Relaxed point defects in Te2O5 (P21)

Each is one defect in a periodic cell, named by the atoms that it adds and removes. Nearby atoms may have rearranged, and its site needn't be the most stable one. Unless it was free, the lattice is the bulk crystal's, which may come from another functional.

Pa in place of one Te atom (O40PaTe15, charge -1), loosely relaxed in r2SCAN:
56
Lattice="0 9.4602 0 -3.425 4.7301 -7.8245 -10.8208 0 -0.092" pbc="T T T"
Te -7.458 6.61 -7.802
Te -12.869 11.323 -7.846
Te -7.449 11.333 -7.791
Pa -12.841 6.507 -7.683
O -6.162 7.851 -7.152
O -11.533 12.557 -7.239
O -6.144 12.579 -7.15
O -8.794 7.85 -7.099
O -8.818 12.542 -7.131
O -3.412 12.567 -7.129
O -11.417 7.931 -7.041
O -3.543 7.961 -6.948
O -10.118 5.139 -6.373
O -4.625 5.138 -6.265
O -10.058 10.003 -6.255
O -7.46 5.727 -6.157
O -4.803 10.011 -6.224
O -12.914 10.508 -6.165
O -7.444 10.502 -6.121
O -12.844 5.577 -5.804
Te -8.861 4.796 -4.965
Te -3.496 9.48 -4.921
Te -8.812 9.568 -4.88
Te -3.437 4.574 -4.824
O -9.155 6.453 -4.149
O -10.56 4.121 -3.98
O -5.122 8.565 -3.993
O -3.849 11.045 -3.951
O -9.131 11.196 -4.033
O -5.296 3.94 -3.898
O -3.72 6.186 -3.889
O -10.504 8.803 -3.904
Te -10.849 2.505 -3.053
Te -10.829 7.145 -3.083
Te -5.518 2.35 -2.953
Te -5.389 6.971 -3.033
O -6.7 7.977 -1.845
O -1.411 7.985 -1.766
O -4.141 2.794 -1.668
O -9.596 2.855 -1.723
O -6.791 3.358 -1.704
O -1.392 3.427 -1.731
O -9.498 7.478 -1.739
O -4.109 7.486 -1.672
O -10.903 0.641 -0.974
O -7.943 0.63 -0.91
O -5.324 0.693 -0.839
O -2.689 0.745 -0.755
O -10.81 5.469 -0.846
O -8.077 5.459 -0.767
O -5.37 5.455 -0.8
O -2.698 5.477 -0.759
Te -6.702 8.9 -0.231
Te -1.372 8.947 -0.154
Te -6.731 4.269 -0.076
Te -1.385 4.282 -0.063

Pa in place of one Te atom (O40PaTe15, charge +1), loosely relaxed in r2SCAN:
56
Lattice="0 9.4602 0 -3.425 4.7301 -7.8245 -10.8208 0 -0.092" pbc="T T T"
Te -12.876 6.607 -7.864
Te -7.472 6.603 -7.769
Te -12.877 11.341 -7.841
Te -7.472 11.329 -7.764
O -11.554 7.813 -7.181
O -11.568 12.582 -7.191
O -8.834 7.847 -7.112
O -6.125 7.808 -7.134
O -3.41 7.83 -7.08
O -8.854 12.575 -7.115
O -6.136 12.556 -7.145
O -3.426 12.613 -7.051
O -4.747 5.115 -6.28
O -10.164 5.166 -6.291
O -10.152 9.876 -6.256
O -12.917 5.682 -6.212
O -4.717 9.872 -6.224
O -12.872 10.544 -6.153
O -7.488 5.722 -6.128
O -7.48 10.486 -6.103
Pa -3.352 4.512 -4.854
Te -8.867 4.746 -4.942
Te -8.831 9.486 -4.917
Te -3.391 9.558 -4.877
O -9.17 6.367 -4.053
O -3.746 11.247 -4.099
O -10.591 3.975 -3.992
O -9.15 11.119 -4.048
O -3.726 6.243 -3.893
O -10.497 8.757 -3.91
O -5.146 3.928 -3.836
O -5.016 8.813 -3.819
Te -10.814 2.359 -3.051
Te -10.811 7.124 -3.055
Te -5.364 7.166 -2.985
Te -5.489 2.325 -2.903
O -6.789 3.376 -1.781
O -1.357 3.409 -1.773
O -6.759 8.129 -1.814
O -1.356 8.109 -1.771
O -9.507 2.804 -1.721
O -4.117 2.778 -1.65
O -9.508 7.52 -1.698
O -4.086 7.535 -1.612
O -10.825 0.759 -0.868
O -8.111 0.729 -0.806
O -2.73 0.738 -0.795
O -5.421 0.77 -0.806
O -10.814 5.487 -0.833
O -8.101 5.46 -0.772
O -5.408 5.475 -0.793
O -2.701 5.449 -0.722
Te -6.775 8.97 -0.152
Te -6.772 4.242 -0.122
Te -1.36 4.231 -0.094
Te -1.404 8.987 -0.141

Pa in place of one Te atom (O40PaTe15, atomic moments summing to 0.8 μB), loosely relaxed in r2SCAN:
56
Lattice="0 9.4602 0 -3.425 4.7301 -7.8245 -10.8208 0 -0.092" pbc="T T T"
Te -12.867 11.334 -7.852
Te -7.447 6.615 -7.801
Te -7.453 11.328 -7.797
Pa -12.888 6.465 -7.671
O -6.164 7.863 -7.158
O -11.535 12.567 -7.239
O -6.143 12.59 -7.164
O -8.81 7.838 -7.133
O -11.443 7.888 -7.121
O -8.819 12.546 -7.134
O -3.414 12.607 -7.128
O -3.537 7.957 -6.953
O -10.102 5.143 -6.349
O -4.625 5.215 -6.346
O -10.081 9.966 -6.273
O -7.442 5.723 -6.167
O -4.8 10.014 -6.234
O -12.913 10.529 -6.166
O -7.454 10.501 -6.131
O -12.812 5.407 -5.727
Te -8.832 4.78 -4.952
Te -3.561 4.623 -4.872
Te -8.825 9.54 -4.899
Te -3.484 9.499 -4.939
O -9.112 6.441 -4.133
O -5.116 8.623 -3.968
O -3.837 11.101 -3.992
O -9.134 11.165 -4.035
O -5.266 3.895 -3.949
O -10.497 4.118 -3.947
O -3.761 6.193 -3.898
O -10.505 8.769 -3.932
Te -10.826 2.489 -3.055
Te -10.802 7.11 -3.102
Te -5.434 7.041 -3.007
Te -5.491 2.289 -2.923
O -6.76 3.403 -1.786
O -6.729 8.034 -1.847
O -1.417 7.962 -1.809
O -9.587 2.81 -1.699
O -4.125 2.797 -1.682
O -1.377 3.43 -1.739
O -9.505 7.494 -1.735
O -4.123 7.504 -1.67
O -10.917 0.641 -1.031
O -7.946 0.66 -0.863
O -5.332 0.714 -0.853
O -2.698 0.75 -0.794
O -10.808 5.482 -0.844
O -8.081 5.464 -0.78
O -5.382 5.466 -0.817
O -2.698 5.485 -0.772
Te -6.702 8.915 -0.203
Te -1.393 8.934 -0.218
Te -6.742 4.263 -0.108
Te -1.384 4.287 -0.077
